Relaxed structures: P63/mmc AuSn(10-11) on F-43m GaN(110)

3 cells of AuSn(10-11) on 6 of GaN(110), with [01-1-1] along [001]; the film is strained by +2.5% and −4.3% in the plane and +1.5% along its normal. The learned potential PET-MAD placed the film on the substrate, for up to three pairs of terminations. DFT then relaxed up to 6 Å on each side of the interface, with the rest of the substrate held and the rest of the film rigid, and the same atoms of each slab alone.

The interface (24 Au, 72 Ga, 72 N and 24 Sn atoms), relaxed in r2SCAN+rVV10:
192
Lattice="0 8.993 0 -9.5386 0 0 0 0 44.8" pbc="T T F"
N -9.536 3.362 7.293
N -6.356 3.362 7.293
N -3.177 3.362 7.293
N -9.536 7.858 7.293
N -6.356 7.858 7.293
N -3.177 7.858 7.293
Ga -7.947 2.466 7.521
Ga -4.767 2.466 7.521
Ga -1.588 2.466 7.521
Ga -7.947 6.962 7.521
Ga -4.767 6.962 7.521
Ga -1.588 6.962 7.521
Ga -9.537 0.015 8.851
Ga -6.357 0.015 8.851
Ga -3.177 0.015 8.851
N -7.947 1.116 8.89
N -4.768 1.116 8.89
N -1.588 1.116 8.89
Ga -9.537 4.512 8.851
Ga -6.357 4.512 8.851
Ga -3.177 4.512 8.851
N -7.947 5.612 8.89
N -4.768 5.612 8.89
N -1.588 5.612 8.89
Ga -7.948 2.258 10.502
Ga -4.768 2.258 10.502
Ga -1.589 2.258 10.502
N -6.358 3.382 10.475
N -3.179 3.382 10.475
N 0.001 3.382 10.475
Ga -7.948 6.754 10.502
Ga -4.768 6.754 10.502
Ga -1.589 6.754 10.502
N -6.358 7.878 10.475
N -3.179 7.878 10.475
N 0.001 7.878 10.475
Ga -6.359 0 12.068
Ga -3.179 0 12.068
Ga 0 0 12.068
N -7.949 1.124 12.068
N -4.769 1.124 12.068
N -1.59 1.124 12.068
Ga -6.359 4.497 12.068
Ga -3.179 4.497 12.068
Ga 0 4.497 12.068
N -7.949 5.621 12.068
N -4.769 5.621 12.068
N -1.59 5.621 12.068
Ga -7.949 2.248 13.658
Ga -4.769 2.248 13.658
Ga -1.59 2.248 13.658
N -6.359 3.372 13.658
N -3.179 3.372 13.658
N 0 3.372 13.658
Ga -7.949 6.745 13.658
Ga -4.769 6.745 13.658
Ga -1.59 6.745 13.658
N -6.359 7.869 13.658
N -3.179 7.869 13.658
N 0 7.869 13.658
Ga -6.359 0 15.248
Ga -3.179 0 15.248
Ga 0 0 15.248
N -7.949 1.124 15.248
N -4.769 1.124 15.248
N -1.59 1.124 15.248
Ga -6.359 4.497 15.248
Ga -3.179 4.497 15.248
Ga 0 4.497 15.248
N -7.949 5.621 15.248
N -4.769 5.621 15.248
N -1.59 5.621 15.248
Ga -7.949 2.248 16.838
Ga -4.769 2.248 16.838
Ga -1.59 2.248 16.838
N -6.359 3.372 16.838
N -3.179 3.372 16.838
N 0 3.372 16.838
Ga -7.949 6.745 16.838
Ga -4.769 6.745 16.838
Ga -1.59 6.745 16.838
N -6.359 7.869 16.838
N -3.179 7.869 16.838
N 0 7.869 16.838
Ga -6.359 0 18.427
Ga -3.179 0 18.427
Ga 0 0 18.427
N -7.949 1.124 18.427
N -4.769 1.124 18.427
N -1.59 1.124 18.427
Ga -6.359 4.497 18.427
Ga -3.179 4.497 18.427
Ga 0 4.497 18.427
N -7.949 5.621 18.427
N -4.769 5.621 18.427
N -1.59 5.621 18.427
Ga -4.773 2.247 20.018
Ga -7.955 2.254 20
Ga -1.598 2.25 20.009
N -6.362 3.373 20.005
N -3.185 3.378 20.022
N -0.007 3.374 20.004
Ga -4.771 6.749 20.013
Ga -1.598 6.748 20.018
Ga -7.955 6.751 20.012
N -6.362 7.865 20.009
N -3.185 7.87 20.019
N -0.008 7.867 20.015
N -7.962 1.107 21.563
N -4.782 1.112 21.597
N -1.61 1.113 21.585
Ga -6.362 4.521 21.575
Ga -3.186 4.516 21.608
Ga -0.009 4.524 21.577
N -7.957 5.637 21.599
N -4.772 5.64 21.608
N -1.598 5.641 21.614
Ga -6.372 8.987 21.595
Ga -3.194 8.983 21.618
Ga -0.017 8.99 21.603
Ga -7.966 2.261 23.112
Ga -1.601 2.265 23.148
N -6.368 3.361 23.12
N -0.016 3.366 23.114
Ga -4.783 2.242 23.19
N -3.205 3.369 23.187
Ga -7.986 6.741 23.219
Ga -1.592 6.747 23.239
Ga -4.792 6.752 23.215
N -6.388 7.85 23.191
N -3.184 7.859 23.236
N -0.011 7.885 23.219
Ga -6.381 0.016 24.731
N -4.755 1.07 24.715
N -7.924 1.18 24.699
N -1.544 1.174 24.73
Ga -6.463 4.455 24.712
Ga -9.499 0.052 24.782
Ga -3.119 0.052 24.784
Ga -0.074 4.399 24.763
Ga -3.251 4.479 24.775
N -8.041 5.58 24.752
N -4.875 5.585 24.77
N -1.641 5.575 24.759
Sn -7.492 2.574 26.397
Sn -1.159 2.4 26.553
Sn -4.887 6.476 26.78
Sn -4.739 1.551 26.893
Sn -8.094 6.108 26.921
Sn -1.664 6.068 26.93
Au -3.36 3.821 27.227
Au -0.199 8.419 27.225
Au -6.764 8.523 27.209
Au -3.06 8.454 27.281
Au -8.788 1.695 28.555
Au -5.532 4.677 28.735
Sn -6.845 0.126 29.956
Au -3.886 0.303 29.985
Sn -3.597 3.081 29.977
Sn -0.503 6.124 29.962
Sn -1.146 0.415 30.148
Au -7.161 6.294 30.239
Au -0.767 3.269 30.278
Sn -7.522 3.512 30.306
Sn -4.321 6.652 30.429
Au -5.64 1.963 31.71
Au -2.461 4.96 31.71
Au -8.82 7.958 31.71
Sn -3.754 0.365 33.049
Sn -0.574 3.362 33.049
Sn -6.933 6.36 33.049
Au -0.908 0.574 33.299
Au -7.267 3.572 33.299
Au -4.087 6.57 33.299
Sn -7.604 0.805 33.483
Sn -4.424 3.803 33.483
Sn -1.244 6.801 33.483
Au -2.552 2.238 34.84
Au -8.911 5.235 34.84
Au -5.732 8.233 34.84
Sn -0.696 0.547 36.144
Sn -7.055 3.544 36.144
Sn -3.875 6.542 36.144
Au -7.434 0.78 36.419
Au -4.254 3.778 36.419
Au -1.074 6.775 36.419
Sn -4.712 1.118 36.774
Sn -1.532 4.116 36.774
Sn -7.891 7.113 36.774
Au -9.147 2.57 37.625
Au -5.967 5.567 37.625
Au -2.788 8.565 37.625

The strained slab of P63/mmc AuSn(10-11) alone (24 Au and 24 Sn atoms), relaxed in r2SCAN+rVV10:
48
Lattice="0 8.993 0 -9.5386 0 0 0 0 24" pbc="T T F"
Sn -6.758 2.874 6.519
Sn -3.578 5.873 6.519
Sn -0.4 8.875 6.519
Sn -4.45 0.302 7.014
Au -3.951 2.939 6.974
Sn -1.269 3.297 7.011
Au -0.772 5.935 6.974
Sn -7.63 6.299 7.014
Au -7.131 8.935 6.973
Au -8.777 1.888 8.256
Au -5.6 4.884 8.251
Au -2.418 7.883 8.251
Sn -6.966 0.282 9.737
Sn -3.788 3.281 9.737
Sn -0.608 6.279 9.737
Au -4.088 0.486 9.893
Au -0.911 3.485 9.892
Au -7.268 6.482 9.894
Sn -1.187 0.694 10.048
Sn -7.546 3.692 10.049
Sn -4.366 6.689 10.046
Au -5.714 2.094 11.499
Au -2.535 5.091 11.499
Au -8.894 8.089 11.499
Sn -3.828 0.496 12.838
Sn -0.648 3.494 12.838
Sn -7.008 6.491 12.838
Au -0.982 0.705 13.087
Au -7.341 3.703 13.087
Au -4.161 6.701 13.087
Sn -7.678 0.936 13.271
Sn -4.498 3.934 13.271
Sn -1.319 6.932 13.271
Au -2.627 2.369 14.628
Au -8.986 5.366 14.628
Au -5.806 8.364 14.628
Sn -0.77 0.678 15.932
Sn -7.129 3.675 15.932
Sn -3.949 6.673 15.932
Au -7.508 0.911 16.208
Au -4.328 3.909 16.208
Au -1.149 6.907 16.208
Sn -4.786 1.249 16.563
Sn -1.607 4.247 16.563
Sn -7.966 7.245 16.563
Au -9.221 2.701 17.414
Au -6.042 5.698 17.414
Au -2.862 8.696 17.414

The interface (24 Au, 72 Ga, 72 N and 24 Sn atoms), relaxed in r2SCAN+rVV10:
192
Lattice="0 8.993 0 -9.5386 0 0 0 0 43.2" pbc="T T F"
N -9.536 3.362 6.527
N -6.356 3.362 6.527
N -3.177 3.362 6.527
N -9.536 7.858 6.527
N -6.356 7.858 6.527
N -3.177 7.858 6.527
Ga -7.947 2.466 6.755
Ga -4.767 2.466 6.755
Ga -1.588 2.466 6.755
Ga -7.947 6.962 6.755
Ga -4.767 6.962 6.755
Ga -1.588 6.962 6.755
Ga -9.537 0.015 8.085
Ga -6.357 0.015 8.085
Ga -3.177 0.015 8.085
N -7.947 1.116 8.125
N -4.768 1.116 8.125
N -1.588 1.116 8.125
Ga -9.537 4.512 8.085
Ga -6.357 4.512 8.085
Ga -3.177 4.512 8.085
N -7.947 5.612 8.125
N -4.768 5.612 8.125
N -1.588 5.612 8.125
Ga -7.948 2.258 9.737
Ga -4.768 2.258 9.737
Ga -1.589 2.258 9.737
N -6.358 3.382 9.71
N -3.179 3.382 9.71
N 0.001 3.382 9.71
Ga -7.948 6.754 9.737
Ga -4.768 6.754 9.737
Ga -1.589 6.754 9.737
N -6.358 7.878 9.71
N -3.179 7.878 9.71
N 0.001 7.878 9.71
Ga -6.359 0 11.303
Ga -3.179 0 11.303
Ga 0 0 11.303
N -7.949 1.124 11.303
N -4.769 1.124 11.303
N -1.59 1.124 11.303
Ga -6.359 4.497 11.303
Ga -3.179 4.497 11.303
Ga 0 4.497 11.303
N -7.949 5.621 11.303
N -4.769 5.621 11.303
N -1.59 5.621 11.303
Ga -7.949 2.248 12.893
Ga -4.769 2.248 12.893
Ga -1.59 2.248 12.893
N -6.359 3.372 12.893
N -3.179 3.372 12.893
N 0 3.372 12.893
Ga -7.949 6.745 12.893
Ga -4.769 6.745 12.893
Ga -1.59 6.745 12.893
N -6.359 7.869 12.893
N -3.179 7.869 12.893
N 0 7.869 12.893
Ga -6.359 0 14.482
Ga -3.179 0 14.482
Ga 0 0 14.482
N -7.949 1.124 14.482
N -4.769 1.124 14.482
N -1.59 1.124 14.482
Ga -6.359 4.497 14.482
Ga -3.179 4.497 14.482
Ga 0 4.497 14.482
N -7.949 5.621 14.482
N -4.769 5.621 14.482
N -1.59 5.621 14.482
Ga -7.949 2.248 16.072
Ga -4.769 2.248 16.072
Ga -1.59 2.248 16.072
N -6.359 3.372 16.072
N -3.179 3.372 16.072
N 0 3.372 16.072
Ga -7.949 6.745 16.072
Ga -4.769 6.745 16.072
Ga -1.59 6.745 16.072
N -6.359 7.869 16.072
N -3.179 7.869 16.072
N 0 7.869 16.072
Ga -6.359 0 17.662
Ga -3.179 0 17.662
Ga 0 0 17.662
N -7.949 1.124 17.662
N -4.769 1.124 17.662
N -1.59 1.124 17.662
Ga -6.359 4.497 17.662
Ga -3.179 4.497 17.662
Ga 0 4.497 17.662
N -7.949 5.621 17.662
N -4.769 5.621 17.662
N -1.59 5.621 17.662
Ga -7.95 2.247 19.248
Ga -4.768 2.247 19.248
Ga -1.587 2.251 19.245
N -6.359 3.369 19.244
N -3.179 3.371 19.246
Ga -7.951 6.748 19.245
Ga -4.769 6.747 19.241
Ga -1.584 6.743 19.249
N -3.178 7.864 19.246
N -9.536 3.376 19.261
N -6.359 7.869 19.254
N 0.001 7.869 19.253
Ga -6.357 0.002 20.839
Ga -0.006 0.002 20.843
N -7.949 1.111 20.825
N -4.767 1.115 20.839
N -1.588 1.124 20.82
Ga -6.359 4.505 20.817
Ga -3.172 4.507 20.82
N -7.948 5.629 20.837
N -4.768 5.621 20.819
N -1.583 5.63 20.834
Ga -3.172 8.992 20.818
Ga 0 4.504 20.854
Ga -7.951 2.226 22.419
Ga -4.78 2.261 22.419
Ga -1.568 2.255 22.427
N -3.178 3.334 22.393
N -6.375 3.35 22.386
Ga -4.78 6.73 22.423
Ga -7.962 6.781 22.408
N -3.182 7.835 22.43
N -6.352 7.861 22.445
N -9.515 3.365 22.457
Ga -1.556 6.745 22.466
N -9.53 7.905 22.465
Ga -3.111 0.148 23.817
Ga -3.125 4.558 23.872
N -4.797 5.467 23.883
Ga -0.018 0.135 24.042
N -7.914 1.144 24.015
N -4.752 1.083 23.985
N -1.591 1.169 23.987
Ga -6.421 4.486 23.953
Ga -0.015 4.538 24.022
N -1.571 5.577 23.964
N -7.964 5.662 23.982
Ga -6.38 8.982 24.021
Au -7.453 2.752 25.598
Au -4.433 6.33 25.824
Sn -8.287 6.727 25.86
Sn -5.01 1.698 26.078
Au -0.884 8.21 26.315
Au -6.216 8.289 26.505
Sn -2.594 4.369 26.734
Au -9.339 4.387 26.859
Au -2.528 1.525 27.173
Sn -6.345 4.706 27.27
Sn -9.381 1.656 27.362
Sn -3.348 7.885 27.566
Au -1.227 6.165 28.48
Au -7.486 0.228 28.691
Au -4.343 3.204 28.668
Sn -8.893 4.582 29.817
Sn -5.652 7.61 29.824
Sn -2.464 1.569 29.988
Au -6.016 4.859 30.157
Au -9.127 1.813 30.257
Au -2.73 7.8 30.269
Sn -9.469 7.971 30.325
Sn -6.293 2.085 30.447
Sn -3.133 5.043 30.423
Au -4.507 0.362 31.745
Au -1.328 3.36 31.745
Au -7.687 6.358 31.745
Sn -8.976 1.809 33.142
Sn -5.797 4.807 33.142
Sn -2.617 7.804 33.142
Au -6.135 2.016 33.332
Au -2.955 5.014 33.332
Au -9.314 8.011 33.332
Sn -3.303 2.23 33.509
Sn -0.123 5.228 33.509
Sn -6.482 8.225 33.509
Au -1.418 0.681 34.915
Au -7.777 3.679 34.915
Au -4.597 6.677 34.915
Sn -5.772 2.247 36.273
Au -3.074 2.594 36.304
Sn -2.593 5.245 36.273
Au -9.434 5.592 36.304
Sn -8.952 8.243 36.273
Au -6.254 8.59 36.304
Sn -0.245 2.662 36.66
Sn -6.604 5.659 36.66
Sn -3.425 8.657 36.66

The strained slab of P63/mmc AuSn(10-11) alone (24 Au and 24 Sn atoms), relaxed in r2SCAN+rVV10:
48
Lattice="0 8.993 0 -9.5386 0 0 0 0 24" pbc="T T F"
Au -7.262 2.935 6.622
Au -4.083 5.933 6.622
Au -0.903 8.93 6.622
Sn -5.288 1.353 7.252
Sn -2.108 4.35 7.252
Sn -8.467 7.348 7.252
Au -2.598 1.745 7.83
Au -8.957 4.742 7.83
Au -5.777 7.74 7.83
Sn -9.355 1.963 8.035
Sn -6.176 4.96 8.035
Sn -2.996 7.958 8.035
Au -7.594 0.192 9.309
Au -4.414 3.19 9.309
Au -1.235 6.188 9.309
Sn -2.519 1.611 10.699
Sn -8.878 4.608 10.699
Sn -5.699 7.606 10.699
Au -9.187 1.827 10.907
Au -6.007 4.825 10.907
Au -2.828 7.823 10.907
Sn -6.321 2.031 11.074
Sn -3.141 5.029 11.074
Sn -9.5 8.027 11.074
Au -4.477 0.41 12.476
Au -1.298 3.407 12.476
Au -7.657 6.405 12.476
Sn -8.946 1.856 13.872
Sn -5.767 4.854 13.872
Sn -2.587 7.852 13.872
Au -6.104 2.063 14.062
Au -2.925 5.061 14.062
Au -9.284 8.059 14.062
Sn -3.273 2.277 14.239
Sn -0.093 5.275 14.239
Sn -6.452 8.273 14.239
Au -1.387 0.729 15.645
Au -7.746 3.726 15.645
Au -4.567 6.724 15.645
Sn -5.742 2.295 17.004
Au -3.044 2.642 17.034
Sn -2.563 5.292 17.004
Au -9.403 5.639 17.034
Sn -8.922 8.29 17.004
Au -6.224 8.637 17.034
Sn -0.215 2.709 17.39
Sn -6.574 5.707 17.39
Sn -3.394 8.704 17.39
